Relaxed structures: amorphous In56Ga29Al15 oxide

A learned potential made each cell by melting and quenching, and DFT then relaxed it at 0 K.

A cell of the glass, with its volume free (Al6Ga11In23O60), relaxed in r2SCAN+rVV10:
100
Lattice="10.8471 0 0 0 10.8471 0 0 0 10.8471" pbc="T T T"
O 8.363 9.48 0.094
O 10.732 1.156 0.503
O 1.051 4.112 0.472
O 3.984 5.566 0.509
O 6.612 7.182 0.475
Al 4.372 1.366 0.95
O 3.088 2.522 0.966
O 5.978 2.107 1.131
In 7.754 0.407 1.309
O 2.483 9.362 1.273
Ga 7.615 8.396 1.39
Ga 4.419 9.576 1.515
In 10.609 2.895 1.654
O 7.325 4.884 1.689
In 0.401 10.369 1.722
In 2.815 4.446 1.909
In 5.421 6.28 1.938
O 6.446 9.691 2.138
O 8.459 2.212 2.312
O 4.131 0.387 2.403
O 8.898 7.632 2.437
O 4.434 8.086 2.66
O 9.176 10.444 2.74
In 6.42 3.305 2.823
O 1.831 5.992 2.951
In 2.368 7.976 3.05
O 4.656 4.658 3.056
In 8.708 5.682 3.114
O 0.606 8.943 3.119
O 10.319 4.314 3.164
O 0.283 1.419 3.259
Ga 9.305 1.193 3.65
O 2.089 3.386 3.751
O 6.595 6.83 3.757
Al 4.306 0.798 4.063
O 5.115 2.357 4.209
In 9.736 8.626 4.157
Ga 0.747 5.245 4.283
In 6.28 8.896 4.401
Al 1.44 1.906 4.495
O 7.419 4.334 4.462
O 10.102 6.462 4.766
O 2.754 0.796 4.884
O 5.449 10.695 4.934
In 3.706 3.83 5.035
Al 6.403 5.718 5.101
O 2.592 8.063 5.146
O 8.606 1.577 5.246
O 8.125 9.153 5.326
O 10.76 9.85 5.697
O 1.813 5.094 5.841
O 4.779 5.453 5.809
Ga 8.116 3.257 5.902
Ga 3.856 7.121 6.099
O 0.969 2.185 6.15
O 5.407 8.072 6.166
O 7.424 6.116 6.424
In 5.669 1.144 6.612
O 9.619 4.052 6.557
In 9.09 10.747 6.572
In 1.285 8.675 6.7
O 3.966 2.637 6.786
O 6.596 3.041 6.844
In 9.42 6.113 6.855
In 2.531 1.019 7.156
O 7.273 0.267 7.476
Ga 10.839 2.954 7.561
Ga 1.669 5.679 7.634
O 0.217 7.092 7.613
O 2.882 7.159 7.661
O 4.25 10.84 7.749
In 6.559 7.477 7.805
O 9.799 1.503 7.999
In 5.251 4.071 8.058
O 1.62 10.006 8.318
O 9.377 9.751 8.509
O 0.419 4.549 8.611
O 3.143 4.739 8.644
O 8.358 6.846 8.72
O 1.496 1.921 8.791
O 5.459 6.019 8.815
O 6.384 9.119 9.043
Ga 7.708 10.401 9.142
Ga 4.71 9.824 9.179
In 0.033 0.363 9.35
O 4.816 2.506 9.554
O 7.149 3.874 9.588
Ga 3.761 6.347 9.636
In 9.641 8.072 9.795
In 2.717 3.13 9.877
O 3.987 8.259 9.92
O 1.7 6.607 10.039
In 2.011 8.68 10.132
O 7.508 1.057 10.201
Al 6.445 2.457 10.244
Al 0.446 5.383 10.24
In 7.691 5.602 10.44
O 0.176 9.392 10.65
O 9.794 6.112 10.776
O 4.614 10.734 10.821

A cell of the glass, with its volume free (Al6Ga11In23O60), relaxed in r2SCAN+rVV10:
100
Lattice="10.8898 0 0 0 10.8898 0 0 0 10.8898" pbc="T T T"
O 6.881 6.596 0.327
In 9.045 6.654 0.483
O 0.924 8.051 0.515
O 10.878 3.681 0.638
O 2.183 5.408 0.559
O 6.133 4.144 0.748
O 6.242 9.381 0.846
In 4.006 4.326 0.908
O 3.672 10.582 0.871
In 10.101 1.846 1.096
O 9.194 10.725 1.225
Ga 2.18 7.074 1.352
In 0.197 9.738 1.48
O 3.821 7.79 1.607
Al 4.628 9.315 1.576
In 2.983 1.385 1.811
In 6.776 2.334 1.785
O 8.662 5.189 1.844
O 0.928 0.855 1.857
Ga 1.137 4.357 1.92
O 9.489 8.148 1.947
Ga 6.795 5.523 2.085
O 2.724 3.391 2.3
In 7.787 9.318 2.376
O 8.693 2.217 2.582
O 4.94 1.93 2.681
O 4.827 5.482 2.66
O 1.215 6.128 2.849
O 7.001 7.323 3.121
O 7.141 0.234 3.329
O 0.217 3.499 3.328
O 0.942 8.967 3.341
O 6.881 4.06 3.416
O 4.687 9.584 3.379
In 9.072 4.095 3.641
In 5.031 7.342 3.727
In 10.444 7.412 3.651
In 4.845 3.749 3.928
O 2.824 0.706 4.048
In 1 1.8 4.191
Ga 8.569 1.111 4.278
In 2.648 9.525 4.325
O 10.335 0.416 4.431
In 5.266 0.523 4.357
O 3.172 7.529 4.438
Ga 2.177 6.034 4.459
O 9.466 5.873 4.571
O 9.045 8.663 4.696
O 3.111 4.501 4.811
O 8.907 2.697 5.278
In 7.898 7.024 5.313
O 5.393 2.354 5.391
O 5.851 7.082 5.696
O 7.999 0.128 5.853
O 1.264 6.384 6.032
O 1.015 2.71 6.138
In 9.839 9.981 6.068
O 5.253 10.615 6.392
O 2.699 9.208 6.491
Ga 10.117 2.445 6.657
In 2.355 4.28 6.704
O 6.322 4.565 6.918
Al 5.538 2.976 7.015
Al 1.668 7.815 7.01
Al 5.479 6.156 7.14
Ga 6.857 0.205 7.228
O 8.475 6.579 7.228
O 3.748 5.962 7.316
O 10.234 0.714 7.379
O 0.209 8.849 7.37
Ga 3.97 10.003 7.57
O 3.905 3.04 7.664
Ga 8.121 4.922 7.745
O 9.588 3.748 7.847
O 6.613 1.932 8.012
In 1.004 0.254 8.505
O 3.088 0.49 8.538
O 7.465 10.129 8.639
O 6.142 6.647 8.709
O 1.982 7.452 8.727
O 1.938 4.473 8.769
Ga 2.806 2.623 9.105
Ga 3.039 5.975 9.071
O 4.878 9.501 9.113
O 1.037 2.155 9.313
O 7.39 4.224 9.371
In 10.885 7.984 9.421
In 10.863 4.05 9.51
Al 7.436 2.448 9.555
In 6.655 8.389 9.749
O 10.21 6.018 9.786
O 4.437 5.283 10.017
O 0.092 10.119 10.017
In 8.919 10.591 10.014
O 9.028 1.866 10.066
Al 6.211 5.38 10.096
O 8.799 8.405 10.107
In 4.758 0.456 10.161
O 6.493 1.479 10.727
O 3.692 2.332 10.711
